Relaxed structures from a DFT study of perovskite SrSnO3; (001) film at +3% biaxial strain

They can include metastable forms, forms that only their symmetry keeps from distorting, and reference structures, such as a clean host or a free molecule. Many lattices were held, and may come from another functional. Learned potentials proposed many of the starting structures, and made any amorphous part.

A crystal, started in the perovskite structure (SrSnO3), loosely relaxed in PBEsol while clamped as a (001) film:
{"group": "P2_1/m", "cell": {"a": 5.726, "b": 8.331, "c": 5.774, "beta": 92.84}, "sites": [["O", "2e", 0.069, 0.25, 0.5264], ["O", "2e", 0.4302, 0.25, 0.0093], ["O", "4f", 0.2106, 0.5439, 0.7885], ["O", "4f", 0.2882, 0.5326, 0.2875], ["Sn", "2b", 0.5, 0, 0], ["Sn", "2c", 0, 0, 0.5], ["Sr", "2e", 0.0096, 0.75, 0.0323], ["Sr", "2e", 0.4938, 0.75, 0.5343]]}

A crystal, started in the perovskite structure (SrSnO3), relaxed in PBEsol while clamped as a (001) film:
{"group": "Pnma", "cell": {"a": 5.891, "b": 7.918, "c": 5.891}, "sites": [["O", "4c", 0.023, 0.25, 0.4182], ["O", "8d", 0.2214, 0.0413, 0.7794], ["Sn", "4b", 0, 0, 0.5], ["Sr", "4c", 0.0322, 0.75, 0.0072]]}

A crystal, started in the perovskite structure (SrSnO3), relaxed in r2SCAN+rVV10 while clamped as a (001) film:
{"group": "Pnma", "cell": {"a": 5.881, "b": 7.908, "c": 5.881}, "sites": [["O", "4c", 0.0169, 0.25, 0.424], ["O", "8d", 0.2261, 0.0383, 0.7744], ["Sn", "4b", 0, 0, 0.5], ["Sr", "4c", 0.0255, 0.75, 0.0054]]}

A crystal, started in the perovskite structure (SrSnO3), relaxed in LDA while clamped as a (001) film:
{"group": "Pnma", "cell": {"a": 5.835, "b": 7.838, "c": 5.835}, "sites": [["O", "4c", 0.0235, 0.25, 0.4172], ["O", "8d", 0.2213, 0.0417, 0.7794], ["Sn", "4b", 0, 0, 0.5], ["Sr", "4c", 0.0328, 0.75, 0.0073]]}
